Relaxed structures: P63/mmc Cr2AlC(0001) on P-3m1 MgBr2(0001)

13 cells of Cr2AlC(0001) on 7 of MgBr2(0001), with [2-750] along [5-4-10]; the film is strained by −0.7% and −0.7% in the plane and +0.2% along its normal. The learned potential PET-MAD placed the film on the substrate, for up to three pairs of terminations. DFT then relaxed up to 6 Å on each side of the interface, with the rest of the substrate held and the rest of the film rigid, and the same atoms of each slab alone.

The interface (26 Al, 42 Br, 26 C, 52 Cr and 21 Mg atoms), relaxed in r2SCAN+rVV10:
167
Lattice="-1.9118 9.9341 0 -7.6472 -6.6227 0 0 0 43.2" pbc="T T F"
Br -7.645 -2.206 6.753
Br -3.822 -2.206 6.753
Br -5.733 1.105 6.753
Br -1.91 1.105 6.753
Br -7.645 4.416 6.753
Br -3.822 4.416 6.753
Br -1.91 7.728 6.753
Mg -5.735 -3.309 8.256
Mg -7.647 0.002 8.256
Mg -3.823 0.002 8.256
Mg 0 0.002 8.256
Mg -5.735 3.314 8.256
Mg -1.912 3.314 8.256
Mg -3.823 6.625 8.256
Br -7.645 -4.414 9.751
Br -5.733 -1.102 9.751
Br -1.909 -1.103 9.751
Br -7.645 2.209 9.751
Br -3.821 2.209 9.751
Br -5.733 5.52 9.751
Br -1.909 5.52 9.751
Br -7.647 -2.208 13.011
Br -3.824 -2.208 13.011
Br -5.735 1.104 13.011
Br -1.912 1.104 13.011
Br -7.647 4.415 13.011
Br -3.824 4.415 13.011
Br -1.912 7.727 13.011
Mg -5.735 -3.311 14.509
Mg -7.647 0 14.509
Mg -3.824 0 14.509
Mg 0 0 14.509
Mg -5.735 3.311 14.509
Mg -1.912 3.311 14.509
Mg -3.824 6.623 14.509
Br -7.647 -4.415 16.006
Br -5.735 -1.104 16.006
Br -1.912 -1.104 16.006
Br -7.647 2.208 16.006
Br -3.824 2.208 16.006
Br -5.735 5.519 16.006
Br -1.912 5.519 16.006
Br -7.646 -2.207 19.149
Br -5.741 1.104 19.149
Br -1.913 1.102 19.149
Br -3.829 4.419 19.147
Br -1.916 7.729 19.15
Br -3.828 -2.208 19.152
Br -7.65 4.42 19.153
Mg -7.648 0.002 20.64
Mg -3.829 -0.005 20.64
Mg -0.004 0.001 20.645
Mg -5.74 3.315 20.642
Mg -1.915 3.308 20.635
Mg -3.824 6.623 20.645
Mg -5.739 -3.309 20.65
Br -7.651 -4.414 22.139
Br -5.74 -1.104 22.143
Br -1.914 -1.105 22.137
Br -7.654 2.208 22.135
Br -3.833 2.196 22.121
Br -5.734 5.52 22.144
Br -1.907 5.507 22.124
Al -6.606 -4.1 25.917
Al -4.985 -1.829 25.928
Al -7.801 -1.569 25.927
Al -0.593 0.223 25.903
Al -3.384 0.468 25.901
Al -6.183 0.734 25.929
Al -8.992 0.983 25.937
Al -1.776 2.771 25.898
Al -4.578 3.036 25.927
Al -7.365 3.298 25.933
Al -2.97 5.32 25.947
Al -5.742 5.572 25.949
Al -4.135 7.851 25.938
Cr -3.684 -2.759 28.021
Cr -6.474 -2.499 28.009
Cr -2.066 -0.467 27.997
Cr -4.862 -0.211 28.004
Cr -7.655 0.046 28.012
Cr -0.445 1.831 27.99
Cr -3.246 2.085 27.992
Cr -6.04 2.34 28.01
Cr -8.829 2.592 28.007
Cr -1.625 4.38 28.003
Cr -4.423 4.634 28.019
Cr -7.21 4.888 28.016
Cr -2.802 6.923 28.018
C -6.773 -5.727 29.081
C -5.155 -3.435 29.093
C -7.949 -3.181 29.076
C -3.536 -1.141 29.084
C -6.331 -0.888 29.085
C -1.919 1.151 29.068
C -4.713 1.404 29.078
C -7.508 1.659 29.087
C -3.095 3.695 29.081
C -5.891 3.95 29.093
C -1.477 5.989 29.088
C -4.271 6.244 29.097
C -2.654 8.538 29.083
Cr -1.771 2.76 30.149
Cr -6.629 -4.114 30.157
Cr -5.007 -1.82 30.161
Cr -7.801 -1.569 30.158
Cr -0.597 0.219 30.151
Cr -3.386 0.473 30.15
Cr -6.181 0.725 30.158
Cr -8.977 0.981 30.161
Cr -4.563 3.014 30.158
Cr -7.362 3.272 30.161
Cr -2.946 5.307 30.162
Cr -5.743 5.564 30.167
Cr -4.123 7.861 30.161
Al -3.686 -2.76 32.242
Al -6.48 -2.505 32.242
Al -2.068 -0.467 32.242
Al -4.863 -0.212 32.242
Al -7.657 0.042 32.242
Al -0.451 1.825 32.242
Al -3.245 2.08 32.242
Al -6.039 2.335 32.242
Al -8.833 2.59 32.242
Al -1.627 4.372 32.242
Al -4.421 4.627 32.242
Al -7.216 4.882 32.242
Al -2.804 6.92 32.242
Cr -6.626 -4.114 34.345
Cr -5.008 -1.822 34.345
Cr -7.803 -1.567 34.345
Cr -0.597 0.216 34.345
Cr -3.391 0.471 34.345
Cr -6.185 0.725 34.345
Cr -8.979 0.98 34.345
Cr -1.773 2.763 34.345
Cr -4.567 3.018 34.345
Cr -7.361 3.273 34.345
Cr -2.95 5.31 34.345
Cr -5.744 5.565 34.345
Cr -4.126 7.857 34.345
C -6.774 -5.729 35.447
C -5.157 -3.437 35.447
C -7.951 -3.182 35.447
C -3.539 -1.144 35.447
C -6.333 -0.89 35.447
C -1.921 1.148 35.447
C -4.715 1.403 35.447
C -7.51 1.658 35.447
C -3.098 3.695 35.447
C -5.892 3.95 35.447
C -1.48 5.988 35.447
C -4.274 6.243 35.447
C -2.657 8.535 35.447
Cr -3.685 -2.757 36.471
Cr -6.479 -2.502 36.471
Cr -2.067 -0.465 36.471
Cr -4.862 -0.21 36.471
Cr -7.656 0.045 36.471
Cr -0.45 1.828 36.471
Cr -3.244 2.082 36.471
Cr -6.038 2.337 36.471
Cr -8.832 2.592 36.471
Cr -1.626 4.375 36.471
Cr -4.42 4.63 36.471
Cr -7.215 4.884 36.471
Cr -2.803 6.922 36.471

The strained slab of P63/mmc Cr2AlC(0001) alone (26 Al, 26 C and 52 Cr atoms), relaxed in r2SCAN+rVV10:
104
Lattice="-1.9118 9.9341 0 -7.6472 -6.6227 0 0 0 24" pbc="T T F"
Al -6.623 -4.117 6.786
Al -5.006 -1.825 6.786
Al -7.8 -1.57 6.786
Al -0.594 0.213 6.786
Al -3.388 0.468 6.786
Al -6.182 0.723 6.786
Al -8.976 0.977 6.786
Al -1.77 2.76 6.786
Al -4.564 3.015 6.786
Al -7.359 3.27 6.786
Al -2.947 5.308 6.786
Al -5.741 5.562 6.786
Al -4.123 7.855 6.786
Cr -3.681 -2.761 8.87
Cr -6.476 -2.506 8.87
Cr -2.064 -0.469 8.87
Cr -4.858 -0.214 8.87
Cr -7.652 0.041 8.87
Cr -0.446 1.824 8.87
Cr -3.24 2.079 8.87
Cr -6.034 2.333 8.87
Cr -8.829 2.588 8.87
Cr -1.622 4.371 8.87
Cr -4.417 4.626 8.87
Cr -7.211 4.88 8.87
Cr -2.799 6.918 8.87
C -6.77 -5.733 9.948
C -5.152 -3.441 9.948
C -7.946 -3.186 9.948
C -3.534 -1.148 9.948
C -6.328 -0.894 9.948
C -1.917 1.144 9.948
C -4.711 1.399 9.948
C -7.505 1.654 9.948
C -3.093 3.691 9.948
C -5.887 3.946 9.948
C -1.475 5.984 9.948
C -4.269 6.239 9.948
C -2.652 8.531 9.948
Cr -6.622 -4.12 11.022
Cr -5.004 -1.827 11.022
Cr -7.798 -1.573 11.022
Cr -0.592 0.21 11.022
Cr -3.387 0.465 11.022
Cr -6.181 0.72 11.022
Cr -8.975 0.975 11.022
Cr -1.769 2.758 11.022
Cr -4.563 3.012 11.022
Cr -7.357 3.267 11.022
Cr -2.945 5.305 11.022
Cr -5.739 5.559 11.022
Cr -4.122 7.852 11.022
Al -3.683 -2.765 13.107
Al -6.477 -2.51 13.107
Al -2.065 -0.473 13.107
Al -4.859 -0.218 13.107
Al -7.654 0.037 13.107
Al -0.448 1.82 13.107
Al -3.242 2.075 13.107
Al -6.036 2.329 13.107
Al -8.83 2.584 13.107
Al -1.624 4.367 13.107
Al -4.418 4.622 13.107
Al -7.213 4.877 13.107
Al -2.801 6.914 13.107
Cr -6.623 -4.12 15.21
Cr -5.005 -1.827 15.21
Cr -7.8 -1.573 15.21
Cr -0.594 0.21 15.21
Cr -3.388 0.465 15.21
Cr -6.182 0.72 15.21
Cr -8.976 0.975 15.21
Cr -1.77 2.758 15.21
Cr -4.564 3.012 15.21
Cr -7.358 3.267 15.21
Cr -2.947 5.305 15.21
Cr -5.741 5.56 15.21
Cr -4.123 7.852 15.21
C -6.771 -5.735 16.312
C -5.154 -3.442 16.312
C -7.948 -3.187 16.312
C -3.536 -1.15 16.312
C -6.33 -0.895 16.312
C -1.918 1.143 16.312
C -4.712 1.397 16.312
C -7.507 1.652 16.312
C -3.095 3.69 16.312
C -5.889 3.945 16.312
C -1.477 5.982 16.312
C -4.271 6.237 16.312
C -2.654 8.53 16.312
Cr -3.682 -2.763 17.336
Cr -6.476 -2.508 17.336
Cr -2.064 -0.47 17.336
Cr -4.859 -0.215 17.336
Cr -7.653 0.039 17.336
Cr -0.447 1.822 17.336
Cr -3.241 2.077 17.336
Cr -6.035 2.332 17.336
Cr -8.829 2.587 17.336
Cr -1.623 4.37 17.336
Cr -4.417 4.624 17.336
Cr -7.212 4.879 17.336
Cr -2.8 6.917 17.336

The interface (26 Al, 42 Br, 26 C, 52 Cr and 21 Mg atoms), relaxed in r2SCAN+rVV10:
167
Lattice="-1.9118 9.9341 0 -7.6472 -6.6227 0 0 0 43.2" pbc="T T F"
Br -7.645 -2.206 7.351
Br -3.822 -2.206 7.351
Br -5.733 1.105 7.351
Br -1.91 1.105 7.351
Br -7.645 4.416 7.351
Br -3.822 4.416 7.351
Br -1.91 7.728 7.351
Mg -5.735 -3.309 8.854
Mg -7.647 0.002 8.854
Mg -3.823 0.002 8.854
Mg 0 0.002 8.854
Mg -5.735 3.314 8.854
Mg -1.912 3.314 8.854
Mg -3.823 6.625 8.854
Br -7.645 -4.414 10.349
Br -5.733 -1.102 10.349
Br -1.909 -1.103 10.349
Br -7.645 2.209 10.349
Br -3.821 2.209 10.349
Br -5.733 5.52 10.349
Br -1.909 5.52 10.349
Br -7.647 -2.208 13.609
Br -3.824 -2.208 13.609
Br -5.735 1.104 13.609
Br -1.912 1.104 13.609
Br -7.647 4.415 13.609
Br -3.824 4.415 13.609
Br -1.912 7.727 13.609
Mg -5.735 -3.311 15.106
Mg -7.647 0 15.106
Mg -3.824 0 15.106
Mg 0 0 15.106
Mg -5.735 3.311 15.106
Mg -1.912 3.311 15.106
Mg -3.824 6.623 15.106
Br -7.647 -4.415 16.604
Br -5.735 -1.104 16.604
Br -1.912 -1.104 16.604
Br -7.647 2.208 16.604
Br -3.824 2.208 16.604
Br -5.735 5.519 16.604
Br -1.912 5.519 16.604
Br -7.645 4.399 19.84
Br -1.94 7.703 19.811
Br -7.697 -2.258 19.911
Br -3.835 -2.225 19.906
Br -5.76 1.107 19.863
Br -1.941 1.106 19.861
Br -3.821 4.397 19.906
Mg -7.682 0.004 21.336
Mg -1.925 9.905 21.296
Mg -5.763 -3.348 21.384
Mg -3.838 -0.011 21.366
Mg -5.76 3.293 21.375
Mg -1.934 3.285 21.435
Mg -3.827 6.616 21.382
Br -7.631 -4.513 22.905
Br -5.787 -1.097 22.871
Br -1.87 -1.095 22.887
Br -7.711 2.185 22.875
Br -3.832 2.151 22.91
Br -5.783 5.472 22.91
Br -1.938 5.598 22.919
Cr -7.37 -5.181 25.609
Cr -1.389 -0.922 25.583
Cr -8.06 2.139 25.566
Cr -2.075 6.411 25.622
Cr -5.743 -2.934 25.744
Cr -4.155 -0.671 25.727
Cr -6.885 -0.439 25.69
Cr -2.545 1.66 25.683
Cr -5.277 1.884 25.698
Cr -0.89 3.929 25.721
Cr -3.688 4.175 25.728
Cr -6.447 4.472 25.669
Cr -4.893 6.712 25.706
C -1.188 0.694 26.612
C -7.96 3.76 26.596
C -1.921 8.084 26.555
C -7.222 -3.632 26.73
C -2.801 -1.599 26.694
C -8.389 -1.074 26.702
C -3.978 0.949 26.734
C -6.777 1.212 26.658
C -2.363 3.246 26.74
C -5.166 3.501 26.721
C -3.538 5.796 26.71
C -5.599 -1.338 26.776
C -6.343 6.046 26.751
Cr -8.26 0.557 27.737
Cr -9.424 3.064 27.692
Cr -3.364 7.422 27.748
Cr -5.91 -4.596 27.785
Cr -4.263 -2.274 27.83
Cr -7.08 -2.014 27.826
Cr -2.634 0.014 27.775
Cr -5.462 0.289 27.814
Cr -1.04 2.284 27.784
Cr -3.84 2.563 27.816
Cr -6.659 2.824 27.754
Cr -2.212 4.873 27.806
Cr -5.013 5.113 27.815
Al -7.368 -5.267 29.862
Al -5.747 -2.965 29.879
Al -1.322 -0.916 29.856
Al -4.125 -0.652 29.878
Al -6.938 -0.395 29.873
Al -2.511 1.623 29.877
Al -5.322 1.898 29.877
Al -8.111 2.146 29.852
Al -0.898 3.911 29.879
Al -3.684 4.181 29.884
Al -6.488 4.429 29.873
Al -2.062 6.482 29.866
Al -4.843 6.732 29.876
Cr -5.892 -4.564 31.956
Cr -4.274 -2.272 31.956
Cr -7.069 -2.017 31.956
Cr -2.657 0.021 31.956
Cr -5.451 0.275 31.956
Cr -8.245 0.53 31.956
Cr -1.039 2.313 31.956
Cr -3.833 2.568 31.956
Cr -6.628 2.822 31.956
Cr -9.422 3.077 31.956
Cr -2.216 4.86 31.956
Cr -5.01 5.115 31.956
Cr -3.392 7.407 31.956
C -7.217 -3.63 33.044
C -2.805 -1.592 33.044
C -5.599 -1.337 33.044
C -8.393 -1.082 33.044
C -1.187 0.701 33.044
C -3.981 0.955 33.044
C -6.775 1.21 33.044
C -2.364 3.248 33.044
C -5.158 3.503 33.044
C -7.952 3.757 33.044
C -3.54 5.795 33.044
C -6.334 6.05 33.044
C -1.922 8.088 33.044
Cr -7.364 -5.244 34.109
Cr -5.746 -2.951 34.109
Cr -1.334 -0.913 34.109
Cr -4.129 -0.659 34.109
Cr -6.923 -0.404 34.109
Cr -2.511 1.634 34.109
Cr -5.305 1.889 34.109
Cr -8.099 2.143 34.109
Cr -0.893 3.926 34.109
Cr -3.687 4.181 34.109
Cr -6.482 4.436 34.109
Cr -2.07 6.473 34.109
Cr -4.864 6.728 34.109
Al -5.898 -4.56 36.29
Al -4.281 -2.268 36.29
Al -7.075 -2.013 36.29
Al -2.663 0.025 36.29
Al -5.457 0.28 36.29
Al -8.251 0.534 36.29
Al -1.045 2.317 36.29
Al -3.839 2.572 36.29
Al -6.634 2.827 36.29
Al -9.428 3.081 36.29
Al -2.222 4.864 36.29
Al -5.016 5.119 36.29
Al -3.398 7.412 36.29

The strained slab of P63/mmc Cr2AlC(0001) alone (26 Al, 26 C and 52 Cr atoms), relaxed in r2SCAN+rVV10:
104
Lattice="-1.9118 9.9341 0 -7.6472 -6.6227 0 0 0 24" pbc="T T F"
Cr -7.37 -5.274 6.724
Cr -5.752 -2.981 6.724
Cr -1.34 -0.943 6.724
Cr -4.135 -0.688 6.724
Cr -6.928 -0.434 6.724
Cr -2.517 1.604 6.724
Cr -5.311 1.859 6.723
Cr -8.105 2.114 6.724
Cr -0.899 3.897 6.723
Cr -3.693 4.151 6.723
Cr -6.487 4.406 6.723
Cr -2.075 6.444 6.724
Cr -4.87 6.698 6.724
C -7.224 -3.66 7.738
C -2.812 -1.623 7.738
C -5.606 -1.368 7.738
C -8.4 -1.113 7.738
C -1.194 0.67 7.738
C -3.989 0.925 7.738
C -6.783 1.179 7.738
C -2.371 3.217 7.738
C -5.165 3.472 7.738
C -7.959 3.727 7.738
C -3.547 5.764 7.738
C -6.342 6.019 7.738
C -1.93 8.057 7.738
Cr -5.901 -4.595 8.832
Cr -4.283 -2.303 8.832
Cr -7.078 -2.048 8.832
Cr -2.666 -0.01 8.832
Cr -5.46 0.245 8.832
Cr -8.254 0.499 8.832
Cr -1.048 2.282 8.832
Cr -3.842 2.537 8.832
Cr -6.637 2.792 8.832
Cr -9.431 3.046 8.832
Cr -2.225 4.829 8.832
Cr -5.019 5.084 8.832
Cr -3.401 7.377 8.832
Al -7.371 -5.273 10.917
Al -5.753 -2.981 10.917
Al -1.341 -0.943 10.917
Al -4.135 -0.688 10.917
Al -6.929 -0.433 10.917
Al -2.518 1.604 10.917
Al -5.312 1.859 10.917
Al -8.106 2.114 10.917
Al -0.9 3.897 10.917
Al -3.694 4.152 10.917
Al -6.488 4.406 10.917
Al -2.076 6.444 10.917
Al -4.871 6.699 10.917
Cr -5.897 -4.591 12.999
Cr -4.28 -2.299 12.999
Cr -7.074 -2.044 12.999
Cr -2.662 -0.007 12.999
Cr -5.456 0.248 12.999
Cr -8.251 0.503 12.999
Cr -1.044 2.286 12.999
Cr -3.839 2.541 12.999
Cr -6.633 2.795 12.999
Cr -9.427 3.05 12.999
Cr -2.221 4.833 12.999
Cr -5.015 5.088 12.999
Cr -3.397 7.38 12.999
C -7.222 -3.657 14.087
C -2.81 -1.619 14.087
C -5.604 -1.364 14.087
C -8.398 -1.109 14.087
C -1.192 0.674 14.087
C -3.987 0.928 14.087
C -6.781 1.183 14.087
C -2.369 3.221 14.087
C -5.163 3.476 14.087
C -7.957 3.73 14.087
C -3.545 5.768 14.087
C -6.34 6.023 14.087
C -1.928 8.06 14.087
Cr -7.369 -5.271 15.151
Cr -5.752 -2.978 15.151
Cr -1.34 -0.94 15.151
Cr -4.134 -0.686 15.151
Cr -6.928 -0.431 15.151
Cr -2.516 1.607 15.151
Cr -5.31 1.861 15.151
Cr -8.104 2.116 15.151
Cr -0.898 3.899 15.151
Cr -3.693 4.154 15.151
Cr -6.487 4.409 15.151
Cr -2.075 6.446 15.151
Cr -4.869 6.701 15.151
Al -5.904 -4.587 17.332
Al -4.286 -2.295 17.332
Al -7.08 -2.04 17.332
Al -2.668 -0.002 17.332
Al -5.462 0.252 17.332
Al -8.257 0.507 17.332
Al -1.05 2.29 17.332
Al -3.845 2.545 17.332
Al -6.639 2.8 17.332
Al -9.433 3.054 17.332
Al -2.227 4.837 17.332
Al -5.021 5.092 17.332
Al -3.403 7.385 17.332
